Relaxed surfaces of ErPd2Ge (Pnma)

Miller indices refer to the conventional cell with roughly a = 7.3 Å, b = 7.1 Å, c = 5.5 Å. A slab's termination, or an adsorbate's site, needn't be the most stable one. Unless it was free, the lattice is the bulk crystal's, which may come from another functional.

A (101) slab with O added as an adsorbate (8 Er, 8 Ge, 1 O and 16 Pd atoms), relaxed in RPBE with the first 17 atoms held:
33
Lattice="7.1957 0 0 0 9.304 0 0 0 23.1924" pbc="T T F"
Er 5.397 7.533 6.646
Er 1.799 3.079 6.895
Pd 4.023 0.772 7.007
Pd 6.771 0.772 7.007
Ge 1.799 6.05 6.968
Ge 5.397 2.846 7.688
Pd 3.952 4.95 7.784
Pd 6.842 4.95 7.784
Ge 1.799 0.37 8.047
Pd 0.38 7.655 8.544
Pd 3.218 7.655 8.544
Pd 0.359 2.486 9.285
Pd 3.239 2.486 9.285
Ge 5.397 6.595 9.343
Er 5.397 0.359 9.607
Er 1.799 5.318 9.972
Er 5.397 3.986 10.72
Er 1.758 8.97 11.112
Ge 1.743 2.695 11.423
Pd 6.823 6.817 11.407
Pd 3.943 6.883 11.37
Pd 3.99 1.631 11.964
Pd 6.798 1.689 12.185
Ge 5.419 8.948 12.633
Pd 3.217 4.414 12.714
Pd 0.276 4.344 13.045
Ge 1.726 6.453 13.006
Ge 5.254 3.148 13.749
Pd 0.441 8.536 13.709
Pd 3.197 8.476 13.658
Er 5.402 6.267 13.774
Er 2.466 1.926 14.352
O 4.267 2.504 15.185

A (101) slab with O added as an adsorbate (8 Er, 8 Ge, 1 O and 16 Pd atoms), relaxed in RPBE with the first 17 atoms held:
33
Lattice="7.1957 0 0 0 9.304 0 0 0 23.1924" pbc="T T F"
Er 5.397 7.533 6.646
Er 1.799 3.079 6.895
Pd 4.023 0.772 7.007
Pd 6.771 0.772 7.007
Ge 1.799 6.05 6.968
Ge 5.397 2.846 7.688
Pd 3.952 4.95 7.784
Pd 6.842 4.95 7.784
Ge 1.799 0.37 8.047
Pd 0.38 7.655 8.544
Pd 3.218 7.655 8.544
Pd 0.359 2.486 9.285
Pd 3.239 2.486 9.285
Ge 5.397 6.595 9.343
Er 5.397 0.359 9.607
Er 1.799 5.318 9.972
Er 5.397 3.986 10.72
Er 1.799 8.975 11.074
Ge 1.799 2.692 11.369
Pd 3.958 6.901 11.438
Pd 6.835 6.902 11.438
Pd 3.988 1.668 12.135
Pd 6.806 1.668 12.135
Ge 5.397 8.928 12.615
Pd 0.331 4.381 12.85
Pd 3.266 4.381 12.85
Ge 1.799 6.448 12.914
Ge 5.397 3.272 13.742
Pd 0.39 8.483 13.737
Pd 3.209 8.483 13.738
Er 5.396 6.255 13.806
Er 1.799 2.025 14.223
O 1.799 0.209 15.071

A (101) slab (8 Er, 8 Ge and 16 Pd atoms), relaxed in RPBE with the first 17 atoms held:
32
Lattice="7.1957 0 0 0 9.304 0 0 0 23.1924" pbc="T T F"
Er 5.397 7.533 6.646
Er 1.799 3.079 6.895
Pd 4.023 0.772 7.007
Pd 6.771 0.772 7.007
Ge 1.799 6.05 6.968
Ge 5.397 2.846 7.688
Pd 3.952 4.95 7.784
Pd 6.842 4.95 7.784
Ge 1.799 0.37 8.047
Pd 0.38 7.655 8.544
Pd 3.218 7.655 8.544
Pd 0.359 2.486 9.285
Pd 3.239 2.486 9.285
Ge 5.397 6.595 9.343
Er 5.397 0.359 9.607
Er 1.799 5.318 9.972
Er 5.397 3.986 10.72
Er 1.8 8.945 11.089
Ge 1.799 2.711 11.352
Pd 3.955 6.817 11.408
Pd 6.834 6.816 11.41
Pd 3.981 1.653 12.143
Pd 6.815 1.653 12.152
Ge 5.397 8.933 12.64
Pd 0.35 4.354 12.91
Pd 3.241 4.355 12.914
Ge 1.795 6.462 13.004
Ge 5.393 3.26 13.729
Pd 0.422 8.533 13.686
Pd 3.179 8.528 13.687
Er 5.396 6.231 13.805
Er 1.807 1.774 14.045

A (201) slab with O added as an adsorbate (12 Er, 12 Ge, 1 O and 24 Pd atoms), relaxed in RPBE with the first 30 atoms held:
49
Lattice="7.1957 0 0 0 13.493 0 0 0 24.275" pbc="T T F"
Ge 1.799 0.827 6.33
Pd 3.954 1.972 6.54
Pd 6.84 1.972 6.54
Er 1.799 3.891 7.168
Pd 0.355 12.502 7.247
Pd 3.242 12.502 7.247
Ge 5.397 11.094 7.276
Er 1.799 9.98 7.711
Ge 5.397 3.601 7.9
Ge 1.799 6.975 7.992
Er 5.397 8.289 8.255
Er 5.397 0.524 8.63
Pd 3.946 5.598 8.58
Pd 6.847 5.598 8.58
Pd 0.336 2.692 9.263
Pd 3.262 2.692 9.263
Pd 3.97 10.766 9.481
Pd 6.824 10.766 9.481
Er 1.799 12.988 9.773
Pd 0.374 7.946 10.196
Pd 3.224 7.946 10.196
Er 1.799 5.227 10.638
Ge 5.397 6.572 10.561
Ge 1.799 10.015 10.673
Er 5.397 3.547 11.137
Ge 5.397 12.253 11.102
Ge 1.799 2.203 11.214
Pd 3.972 0.828 11.579
Pd 6.822 0.828 11.579
Er 5.397 9.28 12.002
Pd 0.373 11.424 12.166
Pd 3.215 11.576 12.344
Pd 3.922 6.106 12.53
Pd 6.844 6.077 12.5
Pd 3.191 3.245 13.139
Er 1.848 8.192 13.146
Pd 0.29 3.156 13.201
Er 1.871 0.52 13.643
Ge 5.282 1.852 13.74
Ge 1.71 5.161 13.902
Er 5.935 12.432 14.262
Ge 1.628 11.056 14.385
Pd 6.789 9.606 14.453
Er 5.348 4.891 14.615
Pd 3.931 9.982 14.611
O 0.745 12.827 15.014
Pd 0.211 6.843 15.183
Pd 3.107 6.714 15.315
Ge 5.189 7.967 15.391

A (201) slab with O added as an adsorbate (12 Er, 12 Ge, 1 O and 24 Pd atoms), relaxed in RPBE with the first 30 atoms held:
49
Lattice="7.1957 0 0 0 13.493 0 0 0 24.275" pbc="T T F"
Ge 1.799 0.827 6.33
Pd 3.954 1.972 6.54
Pd 6.84 1.972 6.54
Er 1.799 3.891 7.168
Pd 0.355 12.502 7.247
Pd 3.242 12.502 7.247
Ge 5.397 11.094 7.276
Er 1.799 9.98 7.711
Ge 5.397 3.601 7.9
Ge 1.799 6.975 7.992
Er 5.397 8.289 8.255
Er 5.397 0.524 8.63
Pd 3.946 5.598 8.58
Pd 6.847 5.598 8.58
Pd 0.336 2.692 9.263
Pd 3.262 2.692 9.263
Pd 3.97 10.766 9.481
Pd 6.824 10.766 9.481
Er 1.799 12.988 9.773
Pd 0.374 7.946 10.196
Pd 3.224 7.946 10.196
Er 1.799 5.227 10.638
Ge 5.397 6.572 10.561
Ge 1.799 10.015 10.673
Er 5.397 3.547 11.137
Ge 5.397 12.253 11.102
Ge 1.799 2.203 11.214
Pd 3.972 0.828 11.579
Pd 6.822 0.828 11.579
Er 5.397 9.28 12.002
Pd 0.389 11.462 12.241
Pd 3.247 11.5 12.295
Pd 6.838 6.028 12.502
Pd 3.906 6.142 12.513
Pd 3.223 3.311 13.089
Er 1.795 8.27 13.142
Pd 0.324 3.099 13.296
Ge 5.272 1.935 13.682
Er 2.372 0.553 13.86
Ge 1.729 5.192 13.881
Er 5.482 12.291 14.113
Pd 6.818 9.696 14.517
Ge 1.681 11.202 14.457
Er 5.331 4.972 14.635
Pd 3.898 9.844 14.554
O 4.362 0.5 14.799
Pd 0.257 6.835 15.209
Pd 3.144 6.799 15.278
Ge 5.279 7.983 15.456

A (201) slab with O added as an adsorbate (12 Er, 12 Ge, 1 O and 24 Pd atoms), relaxed in RPBE with the first 30 atoms held:
49
Lattice="7.1957 0 0 0 13.493 0 0 0 24.275" pbc="T T F"
Ge 1.799 0.827 6.33
Pd 3.954 1.972 6.54
Pd 6.84 1.972 6.54
Er 1.799 3.891 7.168
Pd 0.355 12.502 7.247
Pd 3.242 12.502 7.247
Ge 5.397 11.094 7.276
Er 1.799 9.98 7.711
Ge 5.397 3.601 7.9
Ge 1.799 6.975 7.992
Er 5.397 8.289 8.255
Er 5.397 0.524 8.63
Pd 3.946 5.598 8.58
Pd 6.847 5.598 8.58
Pd 0.336 2.692 9.263
Pd 3.262 2.692 9.263
Pd 3.97 10.766 9.481
Pd 6.824 10.766 9.481
Er 1.799 12.988 9.773
Pd 0.374 7.946 10.196
Pd 3.224 7.946 10.196
Er 1.799 5.227 10.638
Ge 5.397 6.572 10.561
Ge 1.799 10.015 10.673
Er 5.397 3.547 11.137
Ge 5.397 12.253 11.102
Ge 1.799 2.203 11.214
Pd 3.972 0.828 11.579
Pd 6.822 0.828 11.579
Er 5.397 9.28 12.002
Pd 0.381 11.464 12.221
Pd 3.228 11.555 12.298
Pd 3.933 6.079 12.52
Pd 6.842 6.103 12.513
Pd 3.145 3.243 13.113
Er 1.843 8.155 13.093
Pd 0.257 3.207 13.158
Ge 5.239 1.914 13.692
Er 1.689 0.528 13.767
Ge 1.729 5.166 13.903
Ge 1.799 10.96 14.337
Er 5.838 12.474 14.297
Pd 6.886 9.647 14.491
Pd 4.017 9.843 14.529
Er 5.375 4.895 14.627
O 0.283 13.386 15.109
Pd 0.311 6.831 15.221
Pd 3.196 6.743 15.268
Ge 5.317 7.949 15.423

A (201) slab (12 Er, 12 Ge and 24 Pd atoms), relaxed in RPBE with the first 30 atoms held:
48
Lattice="7.1957 0 0 0 13.493 0 0 0 24.275" pbc="T T F"
Ge 1.799 0.827 6.33
Pd 3.954 1.972 6.54
Pd 6.84 1.972 6.54
Er 1.799 3.891 7.168
Pd 0.355 12.502 7.247
Pd 3.242 12.502 7.247
Ge 5.397 11.094 7.276
Er 1.799 9.98 7.711
Ge 5.397 3.601 7.9
Ge 1.799 6.975 7.992
Er 5.397 8.289 8.255
Er 5.397 0.524 8.63
Pd 3.946 5.598 8.58
Pd 6.847 5.598 8.58
Pd 0.336 2.692 9.263
Pd 3.262 2.692 9.263
Pd 3.97 10.766 9.481
Pd 6.824 10.766 9.481
Er 1.799 12.988 9.773
Pd 0.374 7.946 10.196
Pd 3.224 7.946 10.196
Er 1.799 5.227 10.638
Ge 5.397 6.572 10.561
Ge 1.799 10.015 10.673
Er 5.397 3.547 11.137
Ge 5.397 12.253 11.102
Ge 1.799 2.203 11.214
Pd 3.972 0.828 11.579
Pd 6.822 0.828 11.579
Er 5.397 9.28 12.002
Pd 0.371 11.504 12.292
Pd 3.227 11.506 12.293
Pd 3.934 6.09 12.514
Pd 6.857 6.088 12.514
Er 1.798 8.258 13.146
Pd 0.348 3.177 13.198
Pd 3.245 3.179 13.195
Er 1.802 0.489 13.52
Ge 5.393 1.806 13.787
Ge 1.797 5.179 13.872
Er 5.399 12.294 14.06
Pd 3.952 9.775 14.532
Pd 6.837 9.77 14.53
Ge 1.795 11.175 14.495
Er 5.394 4.89 14.608
Pd 0.352 6.805 15.236
Pd 3.236 6.803 15.24
Ge 5.391 7.951 15.437
